Relaxed point defects in Na3AgLa4Te8 (R3m)

Each is one defect in a periodic cell, named by the atoms that it adds and removes. Nearby atoms may have rearranged, and its site needn't be the most stable one. Unless it was free, the lattice is the bulk crystal's, which may come from another functional.

Ag in place of one La atom (Ag5La15Na12Te32, charge -1, atomic moments summing to 0.6 μB), loosely relaxed in r2SCAN+rVV10:
64
Lattice="0 10.6627 7.338 9.2341 -5.3313 7.338 9.2341 5.3313 -7.338" pbc="T T T"
La 9.178 5.33 -3.756
Te 11.461 4.046 -1.784
Te 6.954 4.172 -1.772
Te 9.203 7.984 -1.819
Ag 13.802 2.682 -1.177
Ag 9.183 10.695 -1.187
Na 9.125 2.65 0.03
Na 6.869 6.682 0.064
Na 11.503 6.701 0.068
Te 16.101 1.386 1.835
Te 6.907 9.29 1.784
Te 9.262 13.371 1.785
Te 2.316 1.37 1.894
Te 6.878 1.362 1.924
Te 11.536 1.379 1.865
Te 4.593 5.313 1.891
Te 13.819 5.331 1.866
Te 9.201 5.351 1.908
Te 11.474 9.373 1.873
Ag 8.025 11.364 3.182
La 9.235 0.001 3.634
La 13.803 8.027 3.588
La 4.593 8.051 3.58
La 4.581 0.031 3.702
La 13.842 0.024 3.696
La 2.282 4.02 3.691
La 6.881 4.018 3.701
La 11.516 4.017 3.689
La 16.122 4.008 3.681
La 9.155 8.073 3.697
La 11.437 12.032 3.697
Ag 5.656 12.731 4.424
Te 6.927 -1.305 5.546
Te 11.515 -1.314 5.486
Te 4.582 2.687 5.537
Te 9.21 2.653 5.545
Te 13.816 2.719 5.514
Te 2.307 6.703 5.52
Te 11.551 6.708 5.527
Te 16.074 6.715 5.512
Te 13.821 10.639 5.522
Te 6.847 6.713 5.552
Te 4.483 10.553 5.563
Te 9.245 10.659 5.574
Ag 9.199 5.369 6.165
Na 9.269 -2.672 7.373
Na 11.567 1.31 7.371
Na 6.885 1.356 7.401
Na 4.569 5.349 7.404
Na 13.848 5.354 7.444
Na 16.141 9.325 7.442
Na 2.269 9.378 7.404
Na 6.886 9.434 7.367
Na 11.525 9.357 7.443
Te 9.206 0.019 9.228
Te 6.915 4.03 9.204
Te 11.47 4.027 9.175
Te 4.586 8.019 9.245
Te 9.196 7.989 9.199
Te 13.85 8 9.272
La 9.209 2.697 11.02
La 6.903 6.683 11.024
La 11.515 6.665 11.034
Te 9.172 5.336 12.853

La in place of one Te atom (Ag4La17Na12Te31, charge +1), loosely relaxed in r2SCAN+rVV10:
64
Lattice="0 10.6627 7.338 9.2341 -5.3313 7.338 9.2341 5.3313 -7.338" pbc="T T T"
La 9.22 5.289 -3.676
Ag 4.642 2.652 -2.766
Te 11.542 4.015 -1.798
Te 9.235 7.937 -1.777
Te 7.03 4.022 -1.727
Ag 13.889 2.652 -1.18
Ag 9.244 10.659 -1.189
Na 9.249 2.627 0.07
Na 11.524 6.643 0.124
Na 6.954 6.681 0.058
La 4.743 2.592 0.183
Te 11.518 1.362 1.823
Te 16.235 1.355 1.845
Te 2.363 1.342 1.911
Te 4.636 5.281 1.91
Te 9.188 5.264 1.927
Te 13.875 5.284 1.871
Te 6.984 9.252 1.851
Te 11.539 9.333 1.891
Te 9.33 13.32 1.852
La 13.873 0.129 3.534
La 9.288 -0.032 3.634
La 13.868 7.986 3.594
La 7.078 11.907 3.553
La 11.568 3.999 3.686
La 16.178 4 3.683
La 4.645 8.03 3.656
La 9.279 7.971 3.706
La 11.584 11.97 3.704
La 4.681 0.015 3.817
La 6.941 3.942 3.815
La 2.315 3.998 3.831
Te 7.011 -1.322 5.538
Te 9.264 2.586 5.536
Te 13.874 2.635 5.51
Te 6.909 6.658 5.54
Te 11.61 6.657 5.545
Te 16.134 6.681 5.534
Te 13.892 10.608 5.542
Te 9.248 10.654 5.532
Te 11.494 -1.301 5.558
Te 4.622 2.662 5.621
Te 2.362 6.695 5.561
Te 4.65 10.557 5.606
Ag 9.264 5.307 6.156
Na 9.25 -2.691 7.381
Na 11.571 1.334 7.382
Na 13.895 5.232 7.383
Na 2.309 9.296 7.396
Na 6.965 9.334 7.41
Na 11.523 9.345 7.358
Na 16.269 9.345 7.387
Na 6.963 1.311 7.455
Na 4.625 5.359 7.461
Te 13.885 7.979 9.061
Te 11.56 3.927 9.18
Te 6.98 4.003 9.208
Te 9.198 8.007 9.161
Te 9.311 -0.043 9.25
Te 4.653 8.071 9.267
La 11.443 6.583 10.874
La 9.245 2.649 11.02
La 6.941 6.642 11.022
Te 9.271 5.326 12.848

La in place of one Te atom (Ag4La17Na12Te31, charge +3), loosely relaxed in r2SCAN+rVV10:
64
Lattice="0 10.6627 7.338 9.2341 -5.3313 7.338 9.2341 5.3313 -7.338" pbc="T T T"
La 9.227 5.347 -3.738
Te 9.208 8.077 -1.924
Te 6.96 4.039 -1.818
Te 11.487 4.035 -1.819
Ag 4.603 2.675 -1.162
Ag 13.844 2.66 -1.167
Na 11.544 6.641 -0.023
Na 6.922 6.665 0
La 9.308 10.621 -0.02
Na 9.229 2.665 0.088
Te 2.29 1.281 1.81
Te 16.139 1.277 1.796
Te 6.888 1.356 1.836
Te 11.58 1.354 1.843
Te 4.654 5.373 1.808
Te 13.829 5.383 1.829
Te 6.977 9.391 1.812
Te 11.499 9.357 1.848
Te 9.206 13.255 1.81
Te 9.236 5.4 1.88
La 16.112 3.913 3.416
La 2.359 3.972 3.464
La 4.625 0.018 3.646
La 9.22 0.008 3.562
La 6.916 3.984 3.645
La 11.538 3.99 3.644
La 4.599 7.994 3.602
La 13.802 8.025 3.565
La 13.826 0.01 3.669
La 9.211 7.968 3.798
La 6.888 12.02 3.789
La 11.556 12.034 3.794
Te 4.554 2.703 5.445
Te 13.927 2.743 5.439
Te 2.23 6.644 5.419
Te 6.944 -1.323 5.499
Te 11.499 -1.309 5.508
Te 9.236 2.643 5.497
Ag 16.21 6.611 5.453
Te 6.87 6.692 5.521
Te 11.605 6.704 5.507
Te 4.599 10.613 5.518
Te 13.844 10.591 5.505
Te 9.223 10.671 5.517
Ag 9.241 5.338 6.17
Na 9.228 -2.746 7.289
Na 6.867 1.367 7.293
Na 11.609 1.376 7.289
Na 4.641 5.342 7.316
Na 2.307 9.333 7.338
Na 16.133 9.382 7.348
Na 13.782 5.319 7.353
Na 6.924 9.335 7.426
Na 11.524 9.341 7.427
Te 9.213 0.012 9.126
Te 11.57 4.037 9.141
Te 6.874 3.994 9.17
Te 4.563 7.965 9.219
Te 9.234 7.958 9.182
Te 13.891 7.973 9.196
La 9.278 2.742 10.767
La 6.932 6.674 10.986
La 11.519 6.68 11.004
Te 9.206 5.225 12.78

La in place of one Te atom (Ag4La17Na12Te31, charge +5), loosely relaxed in r2SCAN+rVV10:
64
Lattice="0 10.6627 7.338 9.2341 -5.3313 7.338 9.2341 5.3313 -7.338" pbc="T T T"
La 9.159 5.402 -3.688
Te 9.141 8.215 -1.933
Te 6.878 4.105 -1.814
Te 11.434 4.085 -1.823
Ag 13.786 2.69 -1.152
Ag 4.529 2.716 -1.141
Ag 11.639 9.272 -0.929
Na 6.885 6.726 -0.01
Na 9.14 2.717 0.082
Na 11.483 6.449 0.071
La 9.047 10.768 0.099
Te 2.193 1.252 1.765
Te 16.103 1.262 1.752
Te 6.806 1.4 1.81
Te 11.519 1.415 1.825
Te 4.629 5.471 1.764
Te 11.297 9.471 1.804
Te 9.182 5.468 1.88
Te 13.793 5.475 1.863
Te 6.837 9.431 1.857
Te 9.102 13.357 1.856
La 2.295 4.006 3.21
La 16.05 3.853 3.27
La 9.149 0.048 3.531
La 13.594 8.143 3.498
La 4.566 0.011 3.58
La 6.89 4.035 3.58
La 4.516 8.024 3.649
La 13.744 0.045 3.651
La 11.48 4.026 3.651
La 9.088 8.009 3.828
La 6.786 12.079 3.84
La 11.456 12.117 3.826
Te 4.551 2.702 5.372
Te 13.936 2.831 5.402
Te 2.076 6.634 5.405
Te 6.871 -1.29 5.48
Te 11.43 -1.27 5.495
Te 9.169 2.688 5.478
Te 6.796 6.711 5.514
Te 11.518 6.771 5.486
Te 4.501 10.649 5.518
Te 13.745 10.629 5.483
Te 9.147 10.712 5.522
Ag 9.181 5.372 6.185
Na 9.173 -2.767 7.216
Na 6.811 1.399 7.248
Na 11.599 1.435 7.216
Na 2.237 9.335 7.325
Na 13.647 5.367 7.359
Na 4.77 5.489 7.411
Na 6.831 9.382 7.421
Na 11.433 9.394 7.43
Na 16.031 9.494 7.357
Te 9.113 0.071 9.049
Te 11.577 4.084 9.09
Te 6.772 3.977 9.202
Te 4.472 7.974 9.217
Te 9.152 7.978 9.161
Te 13.829 8.012 9.18
La 9.307 2.833 10.609
La 6.869 6.705 10.988
La 11.45 6.735 10.987
Te 9.134 5.175 12.738

La in place of one Te atom (Ag4La17Na12Te31, charge -1), relaxed in r2SCAN+rVV10:
64
Lattice="0 10.6627 7.338 9.2341 -5.3313 7.338 9.2341 5.3313 -7.338" pbc="T T T"
La 9.213 5.376 -3.817
Te 11.489 3.994 -1.941
Te 6.98 4.041 -1.795
Te 9.367 7.82 -1.815
Ag 13.85 2.661 -1.482
Ag 9.191 10.658 -1.534
Ag 4.6 2.688 -1.367
Na 9.288 2.625 -0.016
Na 11.671 6.581 -0.014
Na 6.928 6.667 0.006
Te 11.539 9.317 1.746
Te 9.092 13.333 1.711
Te 2.348 1.339 1.793
Te 6.945 1.343 1.787
Te 11.625 1.321 1.807
Te 4.647 5.304 1.822
Te 9.27 5.33 1.788
Te 13.957 5.263 1.831
Te 6.839 9.376 1.794
Te 16.1 1.551 1.999
La 13.892 7.989 3.445
La 9.26 -0.001 3.516
La 9.239 8.037 3.549
La 11.5 11.977 3.502
La 4.637 0.006 3.577
La 6.949 3.989 3.603
La 11.606 3.998 3.563
La 4.552 7.97 3.602
La 13.87 0.037 3.701
La 2.366 3.963 3.657
La 6.922 12.003 3.749
La 16.274 4.136 3.842
Te 6.987 -1.331 5.436
Te 9.305 2.625 5.448
Te 11.61 6.741 5.401
Te 9.289 10.648 5.438
Te 13.807 10.61 5.38
Te 11.475 -1.275 5.52
Te 4.703 2.617 5.463
Te 13.858 2.724 5.534
Te 6.924 6.7 5.452
Te 2.502 6.599 5.574
Te 4.614 10.612 5.553
Ag 9.277 5.343 5.882
La 16.087 6.576 7.198
Na 6.997 1.318 7.347
Na 4.749 5.247 7.349
Na 2.301 9.333 7.338
Na 7.002 9.331 7.337
Na 11.532 9.354 7.319
Na 9.212 -2.634 7.403
Na 11.544 1.334 7.427
Na 12.986 4.982 7.385
Na 16.039 10.092 7.363
Te 4.644 7.981 9.117
Te 9.301 7.953 9.148
Te 13.88 7.995 9.133
Te 9.274 0.004 9.207
Te 7.063 3.957 9.195
Te 11.299 3.905 9.427
La 6.966 6.639 10.911
La 11.528 6.641 11.042
La 9.126 2.5 11.279
Te 9.199 5.363 12.875

La in place of one Te atom (Ag4La17Na12Te31, charge +2, atomic moments summing to 0.4 μB), loosely relaxed in r2SCAN+rVV10:
64
Lattice="0 10.6627 7.338 9.2341 -5.3313 7.338 9.2341 5.3313 -7.338" pbc="T T T"
La 9.22 5.362 -3.756
Te 9.262 8.017 -1.885
Te 6.959 4.038 -1.822
Te 11.483 4.035 -1.83
Ag 4.601 2.675 -1.183
Ag 13.837 2.678 -1.2
La 9.237 10.66 -0.091
Na 11.567 6.633 -0.012
Na 6.924 6.663 0
Na 9.231 2.667 0.084
Te 2.31 1.291 1.806
Te 16.136 1.324 1.819
Te 6.889 1.354 1.835
Te 11.572 1.359 1.844
Te 4.654 5.352 1.807
Te 13.86 5.364 1.849
Te 6.954 9.391 1.807
Te 11.489 9.36 1.823
Te 9.195 13.272 1.807
Te 9.242 5.389 1.876
La 2.355 3.971 3.49
La 16.18 3.977 3.519
La 4.626 0.01 3.647
La 9.221 0.006 3.56
La 6.921 3.986 3.646
La 11.557 4 3.649
La 4.582 7.992 3.585
La 13.804 8.026 3.577
La 13.835 0.032 3.661
La 9.215 7.982 3.764
La 6.881 12.023 3.772
La 11.543 12.021 3.761
Te 4.58 2.688 5.448
Ag 16.177 6.643 5.397
Te 6.951 -1.323 5.49
Te 11.5 -1.308 5.495
Te 9.24 2.64 5.487
Te 13.923 2.739 5.46
Te 2.3 6.631 5.454
Te 6.865 6.697 5.509
Te 11.573 6.701 5.514
Te 4.599 10.614 5.514
Te 13.832 10.62 5.512
Te 9.214 10.674 5.51
Ag 9.219 5.338 6.141
Na 9.229 -2.738 7.298
Na 6.885 1.357 7.31
Na 11.603 1.374 7.297
Na 4.655 5.326 7.326
Na 13.777 5.349 7.343
Na 2.309 9.333 7.338
Na 16.104 9.37 7.334
Na 6.924 9.333 7.422
Na 11.521 9.343 7.415
Te 9.248 -0.006 9.098
Te 6.902 3.98 9.185
Te 11.53 4.02 9.163
Te 4.573 7.964 9.213
Te 9.226 7.96 9.181
Te 13.869 7.985 9.217
La 9.253 2.658 10.862
La 6.932 6.654 10.99
La 11.505 6.663 10.998
Te 9.206 5.233 12.799

La in place of one Te atom (Ag4La17Na12Te31, charge +4, atomic moments summing to 0.2 μB), loosely relaxed in r2SCAN+rVV10:
64
Lattice="0 10.6627 7.338 9.2341 -5.3313 7.338 9.2341 5.3313 -7.338" pbc="T T T"
La 9.146 5.413 -3.723
Te 11.422 4.07 -1.857
Te 9.195 8.148 -1.924
Te 6.887 4.091 -1.825
Ag 4.528 2.716 -1.155
Ag 13.778 2.695 -1.177
Ag 11.64 9.272 -0.91
Na 6.889 6.714 -0.029
La 8.973 10.813 -0.034
Na 9.152 2.692 0.064
Na 11.494 6.437 0.06
Te 2.203 1.26 1.75
Te 6.811 1.398 1.808
Te 11.514 1.408 1.824
Te 16.089 1.354 1.824
Te 13.793 5.442 1.845
Te 4.627 5.46 1.75
Te 6.844 9.426 1.838
Te 11.322 9.457 1.801
Te 9.115 13.349 1.84
Te 9.184 5.448 1.861
La 2.294 4.006 3.22
La 16.065 3.987 3.433
La 9.152 0.047 3.534
La 13.69 8.091 3.544
La 4.561 0.013 3.577
La 6.885 4.038 3.574
La 11.49 4.024 3.647
La 4.502 8.031 3.614
La 13.755 0.066 3.659
La 9.114 8.011 3.786
La 6.791 12.073 3.812
La 11.471 12.091 3.788
Te 4.554 2.701 5.366
Te 13.885 2.805 5.437
Te 2.158 6.622 5.414
Te 6.866 -1.284 5.468
Te 11.425 -1.268 5.5
Te 9.161 2.691 5.464
Te 6.802 6.729 5.479
Te 11.514 6.764 5.483
Te 4.517 10.648 5.508
Te 13.751 10.636 5.481
Te 9.155 10.707 5.499
Ag 9.171 5.378 6.158
Na 9.125 -2.728 7.248
Na 11.542 1.457 7.248
Na 6.813 1.399 7.255
Na 2.249 9.338 7.307
Na 13.632 5.36 7.38
Na 4.788 5.487 7.399
Na 6.86 9.388 7.399
Na 11.435 9.392 7.425
Na 16.027 9.505 7.381
Te 9.13 0.06 9.045
Te 6.802 3.995 9.184
Te 11.488 4.049 9.162
Te 4.492 7.983 9.199
Te 9.156 7.985 9.16
Te 13.814 8.018 9.198
La 9.195 2.753 10.771
La 6.877 6.697 10.985
La 11.438 6.713 10.996
Te 9.13 5.232 12.775

La in place of one Na atom (Ag4La17Na11Te32, charge +2), relaxed in r2SCAN+rVV10:
64
Lattice="0 10.6627 7.338 9.2341 -5.3313 7.338 9.2341 5.3313 -7.338" pbc="T T T"
La 9.217 5.324 -3.788
Te 11.522 4.058 -1.863
Te 6.956 4.021 -1.846
Te 9.268 7.956 -1.826
Ag 4.591 2.681 -1.232
Ag 13.837 2.701 -1.211
Ag 9.232 10.665 -1.153
Na 9.241 2.656 -0.007
Na 6.902 6.664 0.029
Na 11.541 6.688 0.038
Te 6.906 1.345 1.8
Te 2.326 1.383 1.828
Te 11.603 1.378 1.8
Te 4.584 5.295 1.826
Te 9.271 5.331 1.849
Te 6.96 9.334 1.829
Te 9.251 13.299 1.829
Te 16.138 1.399 1.853
Te 13.903 5.338 1.851
Te 11.559 9.321 1.871
La 9.274 -0.023 3.433
La 4.589 -0.003 3.54
La 6.916 4.025 3.538
La 4.614 8.017 3.548
La 13.862 0.006 3.647
La 11.556 3.979 3.643
La 6.94 11.989 3.648
La 2.317 3.995 3.664
La 9.225 8.023 3.657
La 13.805 8.023 3.705
La 11.517 11.99 3.657
La 16.15 3.947 3.785
Te 6.976 -1.278 5.474
Te 11.472 -1.292 5.466
Te 4.66 2.642 5.487
Te 9.211 2.597 5.472
Te 13.811 2.663 5.504
Te 11.56 6.635 5.512
Te 2.361 6.657 5.514
Te 6.861 6.652 5.473
Te 16.122 6.686 5.538
Te 4.613 10.625 5.489
Te 9.24 10.659 5.49
Te 13.886 10.663 5.512
Ag 9.196 5.329 6.122
Na 6.938 9.329 7.33
Na 9.256 -2.699 7.367
La 6.914 1.339 7.368
Na 11.58 1.325 7.368
Na 4.594 5.328 7.378
Na 13.839 5.297 7.407
Na 11.532 9.338 7.353
Na 2.299 9.354 7.368
Na 16.186 9.357 7.406
Te 9.225 7.924 9.136
Te 9.191 0.026 9.215
Te 6.946 3.951 9.189
Te 11.474 3.987 9.19
Te 4.637 7.968 9.189
Te 13.851 8.002 9.193
La 6.95 6.662 10.982
La 11.545 6.655 10.982
La 9.274 2.701 11.122
Te 9.218 5.368 12.841

La in place of one Na atom (Ag4La17Na11Te32, charge +1, atomic moments summing to 0.4 μB), relaxed in r2SCAN+rVV10:
64
Lattice="0 10.6627 7.338 9.2341 -5.3313 7.338 9.2341 5.3313 -7.338" pbc="T T T"
La 9.224 5.326 -3.786
Te 11.508 4.057 -1.851
Te 6.958 4.023 -1.848
Te 9.262 7.95 -1.819
Ag 4.598 2.677 -1.264
Ag 13.841 2.681 -1.326
Ag 9.228 10.668 -1.2
Na 9.239 2.65 0.002
Na 6.899 6.661 0.034
Na 11.544 6.686 0.046
Te 6.908 1.343 1.816
Te 2.33 1.374 1.836
Te 11.589 1.376 1.817
Te 4.591 5.295 1.833
Te 9.265 5.332 1.838
Te 6.962 9.332 1.835
Te 9.251 13.297 1.835
Te 16.141 1.391 1.855
Te 13.896 5.308 1.852
Te 11.536 9.335 1.856
La 9.264 -0.019 3.483
La 4.597 -0.009 3.57
La 13.853 0.018 3.643
La 6.92 4.022 3.563
La 4.616 8.009 3.553
La 13.816 8.021 3.639
La 6.942 11.987 3.649
La 2.315 3.995 3.668
La 11.552 3.992 3.657
La 9.231 8.013 3.662
La 11.531 11.993 3.661
La 16.151 3.959 3.771
Te 6.98 -1.284 5.491
Te 11.481 -1.298 5.478
Te 9.217 2.599 5.488
Te 4.65 2.651 5.503
Te 13.817 2.664 5.517
Te 2.363 6.665 5.519
Te 6.857 6.665 5.485
Te 11.581 6.67 5.521
Te 16.111 6.693 5.535
Te 4.613 10.623 5.489
Te 13.864 10.626 5.523
Te 9.241 10.661 5.492
Ag 9.216 5.337 6.017
Na 6.942 9.334 7.338
Na 9.26 -2.701 7.372
La 6.914 1.34 7.369
Na 11.582 1.326 7.371
Na 4.596 5.325 7.385
Na 13.839 5.301 7.407
Na 11.524 9.341 7.376
Na 2.299 9.356 7.371
Na 16.181 9.356 7.407
Te 9.202 0.016 9.205
Te 6.968 3.975 9.189
Te 11.486 3.986 9.192
Te 9.22 7.937 9.151
Te 4.632 7.974 9.174
Te 13.849 7.999 9.201
La 6.935 6.662 10.994
La 11.527 6.654 10.982
La 9.264 2.696 11.105
Te 9.219 5.361 12.856

La in place of one Ag atom (Ag3La17Na12Te32, charge +2), loosely relaxed in r2SCAN+rVV10:
64
Lattice="0 10.6627 7.338 9.2341 -5.3313 7.338 9.2341 5.3313 -7.338" pbc="T T T"
La 9.232 5.331 -3.782
Te 6.957 4.013 -1.846
Te 11.507 4.019 -1.843
Te 9.236 7.961 -1.847
Ag 4.62 2.674 -1.168
Ag 13.838 2.673 -1.167
Ag 9.229 10.653 -1.169
Na 9.235 2.614 -0.023
Na 6.886 6.687 -0.026
Na 11.588 6.69 -0.023
Te 2.346 1.349 1.836
Te 6.935 1.293 1.825
Te 11.538 1.292 1.825
Te 16.126 1.352 1.838
Te 9.238 5.33 1.799
Te 4.591 5.359 1.823
Te 13.884 5.357 1.824
Te 6.89 9.338 1.824
Te 11.582 9.341 1.828
Te 9.239 13.289 1.834
La 6.864 3.964 3.494
La 11.606 3.962 3.495
La 9.233 8.067 3.497
La 9.232 0.016 3.603
La 4.63 7.988 3.607
La 13.835 7.988 3.606
La 4.607 0.019 3.654
La 13.862 0.017 3.653
La 2.321 3.979 3.652
La 16.15 3.98 3.652
La 6.948 11.995 3.651
La 11.519 11.996 3.654
Te 6.965 -1.293 5.531
Te 11.496 -1.291 5.526
Te 4.659 2.691 5.462
Te 9.235 2.726 5.454
Te 13.809 2.688 5.462
Te 6.976 6.634 5.458
Te 11.49 6.632 5.455
Te 2.363 6.676 5.529
Te 16.099 6.679 5.528
Te 4.632 10.609 5.525
Te 9.231 10.613 5.463
Te 13.835 10.608 5.529
Na 6.917 1.331 7.348
Na 11.554 1.328 7.348
Na 4.608 5.324 7.35
La 9.233 5.33 7.298
Na 13.859 5.322 7.349
Na 6.926 9.339 7.349
Na 11.539 9.337 7.348
Na 9.234 -2.671 7.427
Na 2.304 9.332 7.425
Na 16.163 9.331 7.427
Te 9.238 0.047 9.228
Te 6.968 4.021 9.214
Te 11.5 4.021 9.21
Te 9.235 7.947 9.211
Te 4.658 7.973 9.23
Te 13.812 7.97 9.228
La 9.233 2.637 11.138
La 6.902 6.678 11.137
La 11.564 6.676 11.134
Te 9.229 5.331 12.877

One Ag vacancy (Ag7La32Na24Te64, charge -1), relaxed in r2SCAN+rVV10:
127
Lattice="-9.2341 5.3313 14.676 -9.2341 -5.3313 -14.676 0 -10.6627 14.676" pbc="T T T"
La -9.235 -5.333 -11.116
Na -9.235 -8.025 -7.283
Na -11.569 -3.983 -7.283
Na -6.902 -3.984 -7.283
Te -9.235 -5.329 -5.482
La -9.234 -10.64 -3.77
La -13.834 -2.677 -3.772
La -4.634 -2.673 -3.769
La -11.53 -6.657 -3.645
La -6.94 -6.657 -3.641
La -9.235 -2.681 -3.644
Te -9.236 -8.038 -1.89
Te -11.579 -3.977 -1.894
Te -6.889 -3.975 -1.892
Na -9.239 -13.351 0.03
Na -11.52 -9.285 -0.003
Na -6.953 -9.297 -0.004
Na -13.803 -5.33 -0.004
Na -4.663 -5.328 -0.003
Na -11.527 -1.369 -0.003
Na -6.942 -1.367 0
Na -16.182 -1.32 0.033
Na -2.289 -1.319 0.031
Te -9.238 -10.664 1.872
Te -11.53 -6.652 1.865
Te -6.939 -6.655 1.861
Te -13.853 -2.663 1.871
Te -9.238 -2.683 1.862
Te -4.617 -2.663 1.873
La -13.851 -7.998 3.562
La -4.616 -7.999 3.56
La -9.235 -0.002 3.56
La -11.558 -12 3.663
La -6.915 -12.001 3.661
La -9.235 -7.975 3.659
La -16.172 -4.005 3.661
La -11.524 -4.008 3.661
La -6.947 -4.009 3.659
La -2.296 -4.005 3.664
La -13.851 0.015 3.66
La -4.621 0.015 3.664
Te -9.237 -13.378 5.501
Te -11.587 -9.307 5.504
Te -6.885 -9.307 5.507
Te -13.856 -5.379 5.508
Te -4.616 -5.38 5.507
Te -9.236 -5.332 5.507
Te -16.203 -1.306 5.498
Te -11.505 -1.303 5.508
Te -6.968 -1.304 5.504
Te -2.269 -1.306 5.503
Ag -9.236 -10.665 6.121
Ag -13.854 -2.665 6.118
Ag -4.619 -2.666 6.12
Na -13.854 -10.689 7.393
Na -4.617 -10.691 7.392
Na -11.524 -6.651 7.387
Na -6.948 -6.651 7.389
Na -2.283 -6.65 7.393
Na -16.186 -6.649 7.394
Na -9.237 -2.687 7.386
Na -11.57 1.349 7.393
Na -6.904 1.348 7.393
Te -11.51 -11.971 9.181
Te -6.959 -11.975 9.18
Te -13.85 -7.993 9.213
Te -9.238 -8.022 9.189
Te -4.621 -7.994 9.214
Te -16.127 -3.975 9.18
Te -11.562 -3.985 9.187
Te -6.907 -3.98 9.184
Te -2.343 -3.978 9.18
Te -13.854 -0.04 9.182
Te -9.241 -0.001 9.213
Te -4.621 -0.041 9.179
La -9.232 -5.329 10.906
La -16.172 -9.339 10.989
La -11.53 -9.346 11.002
La -6.941 -9.346 10.999
La -2.292 -9.339 10.99
La -13.86 -5.309 10.998
La -4.614 -5.306 10.995
La -11.567 -1.339 11.002
La -6.909 -1.335 10.997
La -9.236 2.685 10.989
Te -13.857 -10.708 12.837
Te -4.614 -10.706 12.836
Te -9.234 -10.647 12.834
Te -16.2 -6.647 12.833
Te -11.504 -6.638 12.835
Te -6.966 -6.638 12.832
Te -2.272 -6.642 12.834
Te -13.84 -2.675 12.836
Te -9.236 -2.713 12.836
Te -4.633 -2.671 12.833
Te -11.578 1.36 12.835
Te -6.891 1.359 12.837
Ag -13.851 -8 13.439
Ag -4.618 -7.998 13.438
Ag -9.234 -0.002 13.439
Na -9.235 -8.019 14.706
Na -11.566 -3.985 14.71
Na -6.907 -3.984 14.708
Te -16.136 -9.311 16.518
Te -11.57 -9.32 16.511
Te -6.899 -9.316 16.514
Te -2.336 -9.313 16.521
Te -13.864 -5.362 16.509
Te -4.612 -5.361 16.512
Te -9.238 -5.328 16.544
Te -11.524 -1.305 16.51
Te -6.943 -1.31 16.513
Te -9.237 2.634 16.519
La -11.567 -6.673 18.324
La -6.91 -6.671 18.328
La -9.236 -2.643 18.325
Te -13.849 -7.995 20.17
Te -9.238 -8.041 20.175
Te -4.626 -7.992 20.172
Te -11.58 -3.975 20.173
Te -6.89 -3.973 20.176
Te -9.234 -0.003 20.171
Ag -9.234 -5.332 20.8
Te -11.513 -6.643 23.855
Te -6.959 -6.645 23.853
Te -9.235 -2.702 23.856
Te -9.233 -5.33 27.506
